Relaxed structures from a DFT study of these cases:
- Mg in place of one W atom 1.2 Å below the Si-terminated tetragonal WSi2(112) surface
- Mg in place of one W atom 3.1 Å below the Si-terminated tetragonal WSi2(112) surface
- Mg in place of one W atom 5.1 Å below the Si-terminated tetragonal WSi2(112) surface

They can include metastable forms, forms that only their symmetry keeps from distorting, and reference structures, such as a clean host or a free molecule. Many lattices were held, and may come from another functional. Learned potentials proposed many of the starting structures, and made any amorphous part.

A slab (1 Mg, 48 Si and 19 W atoms), relaxed in rev-vdW-DF2 with the first 20 atoms held:
68
Lattice="9.1245 0 0 -4.5622 9.0855 0 0 0 24" pbc="T T F"
Si 2.281 3.577 5.5
Si 6.843 3.577 5.5
Si -2.281 8.12 5.5
Si 2.281 8.12 5.5
Si 0 2.423 6.17
Si 4.562 2.423 6.17
Si 0 6.966 6.17
Si 4.562 6.966 6.17
W 2.281 1.302 6.821
W 6.843 1.302 6.821
W -2.281 5.844 6.821
W 2.281 5.844 6.821
Si 0 0.18 7.473
Si 4.562 0.18 7.473
Si 0 4.723 7.473
Si 4.562 4.723 7.473
Si 2.281 3.569 8.143
Si 6.843 3.569 8.143
Si -2.281 8.111 8.143
Si 2.281 8.111 8.143
W -0.008 2.436 8.815
W 4.571 2.437 8.815
W 0 6.981 8.808
W 4.561 6.981 8.809
Si 2.28 1.303 9.418
Si 6.842 1.296 9.423
Si -2.282 5.847 9.415
Si 2.281 5.847 9.441
Si 0.003 0.152 10.108
Si 4.562 0.151 10.106
Si 0.008 4.704 10.109
Si 4.556 4.705 10.109
W 2.282 3.561 10.752
W 6.843 3.566 10.783
W -2.281 8.118 10.756
W 2.281 8.104 10.793
Si 0.012 2.437 11.456
Si 4.55 2.437 11.455
Si 0.011 6.984 11.453
Si 4.551 6.985 11.455
Si 2.28 1.318 12.11
Si 6.845 1.275 12.077
Si -2.281 5.856 12.081
Si 2.282 5.827 12.158
W -0.022 0.155 12.74
W 4.586 0.155 12.742
W -0.002 4.702 12.713
W 4.566 4.7 12.715
Si 6.844 3.572 13.331
Si -2.281 8.103 13.346
Si 2.279 3.633 13.386
Si 2.282 8.099 13.46
Si 0.026 2.472 14.228
Si 4.54 2.468 14.214
Si 0.003 6.928 14.18
Si 4.56 6.929 14.183
W 2.281 1.265 14.645
W -2.28 5.819 14.621
W 6.842 1.314 14.653
Si -0.029 0.124 15.336
Si 4.593 0.124 15.335
Si 0.015 4.753 15.37
Si 4.556 4.761 15.37
Mg 2.282 6.177 15.747
Si 6.852 3.553 15.796
Si -2.276 8.036 15.839
Si 2.304 3.332 16.023
Si 2.281 8.739 16.496

A slab (1 Mg, 48 Si and 19 W atoms), relaxed in rev-vdW-DF2 with the first 20 atoms held:
68
Lattice="9.1245 0 0 -4.5622 9.0855 0 0 0 24" pbc="T T F"
Si 2.281 3.577 5.5
Si 6.843 3.577 5.5
Si -2.281 8.12 5.5
Si 2.281 8.12 5.5
Si 0 2.423 6.17
Si 4.562 2.423 6.17
Si 0 6.966 6.17
Si 4.562 6.966 6.17
W 2.281 1.302 6.821
W 6.843 1.302 6.821
W -2.281 5.844 6.821
W 2.281 5.844 6.821
Si 0 0.18 7.473
Si 4.562 0.18 7.473
Si 0 4.723 7.473
Si 4.562 4.723 7.473
Si 2.281 3.569 8.143
Si 6.843 3.569 8.143
Si -2.281 8.111 8.143
Si 2.281 8.111 8.143
W 0.001 2.428 8.805
W -0.001 6.982 8.816
W 4.562 6.98 8.819
W 4.561 2.447 8.855
Si 2.278 1.298 9.424
Si 6.846 1.298 9.423
Si -2.286 5.843 9.418
Si 2.285 5.843 9.419
Si 0 0.145 10.108
Si 4.564 0.151 10.121
Si 0.001 4.682 10.075
Si 4.564 4.708 10.126
W 2.258 3.574 10.796
W 6.866 3.574 10.793
W -2.283 8.104 10.777
W 2.284 8.107 10.777
Si 0.001 2.393 11.395
Si 0.003 7.021 11.432
Si 4.565 2.433 11.483
Si 4.563 6.998 11.475
Si 2.274 1.283 12.115
Si 6.85 1.286 12.114
Si -2.319 5.838 12.104
Si 2.327 5.841 12.109
W 4.562 0.146 12.737
W 0.002 0.165 12.733
W 4.568 4.695 12.743
Mg 0.004 4.716 12.789
Si 2.392 3.534 13.375
Si 6.758 3.534 13.393
Si -2.262 8.083 13.386
Si 2.26 8.083 13.395
Si 4.563 6.984 14.219
Si 4.559 2.444 14.26
Si -0.022 2.392 14.42
Si 0.004 7.083 14.432
W 2.294 1.258 14.669
W 6.829 1.253 14.665
W -2.275 5.791 14.662
W 2.293 5.799 14.664
Si -0.016 0.12 15.343
Si 4.56 0.193 15.379
Si -0.059 4.709 15.423
Si 4.536 4.75 15.385
Si 2.071 3.501 15.876
Si 6.612 3.472 15.947
Si -2.357 8.032 15.944
Si 2.252 8.026 15.975

A slab (1 Mg, 48 Si and 19 W atoms), relaxed in rev-vdW-DF2 with the first 20 atoms held:
68
Lattice="9.1245 0 0 -4.5622 9.0855 0 0 0 24" pbc="T T F"
Si 2.281 3.577 5.5
Si 6.843 3.577 5.5
Si -2.281 8.12 5.5
Si 2.281 8.12 5.5
Si 0 2.423 6.17
Si 4.562 2.423 6.17
Si 0 6.966 6.17
Si 4.562 6.966 6.17
W 2.281 1.302 6.821
W 6.843 1.302 6.821
W -2.281 5.844 6.821
W 2.281 5.844 6.821
Si 0 0.18 7.473
Si 4.562 0.18 7.473
Si 0 4.723 7.473
Si 4.562 4.723 7.473
Si 2.281 3.569 8.143
Si 6.843 3.569 8.143
Si -2.281 8.111 8.143
Si 2.281 8.111 8.143
W -0.001 2.434 8.828
W 4.563 2.433 8.828
W 0.012 6.982 8.84
W 4.55 6.982 8.841
Si 2.281 1.305 9.415
Si 6.844 1.337 9.401
Si -2.281 5.841 9.44
Si 2.282 5.802 9.378
Si 0.056 0.158 10.119
Si 4.507 0.158 10.118
Si 0.006 4.701 10.126
Si 4.557 4.7 10.125
W 2.282 3.572 10.771
W 6.842 3.559 10.782
W -2.281 8.103 10.772
Mg 2.282 8.107 10.796
Si -0.004 2.434 11.48
Si 4.568 2.435 11.482
Si -0.051 6.975 11.492
Si 4.618 6.974 11.492
Si 2.281 1.281 12.096
Si -2.279 5.819 12.129
Si 6.843 1.328 12.18
Si 2.281 5.796 12.164
W -0.016 0.142 12.729
W 4.581 0.142 12.728
W 0.003 4.693 12.751
W 4.562 4.694 12.752
Si 2.283 3.539 13.368
Si 6.845 3.55 13.388
Si -2.279 8.069 13.374
Si 2.28 8.092 13.457
Si -0.004 2.459 14.29
Si 4.563 2.463 14.293
Si -0.006 6.988 14.313
Si 4.562 6.988 14.313
W 2.284 1.241 14.645
W 6.845 1.274 14.71
W -2.279 5.792 14.691
W 2.283 5.786 14.702
Si -0.023 0.159 15.365
Si 4.553 0.159 15.363
Si -0.006 4.698 15.388
Si 4.544 4.696 15.391
Si 2.202 3.453 15.899
Si 6.764 3.481 15.92
Si -2.393 8.022 15.918
Si 2.17 8.011 15.966
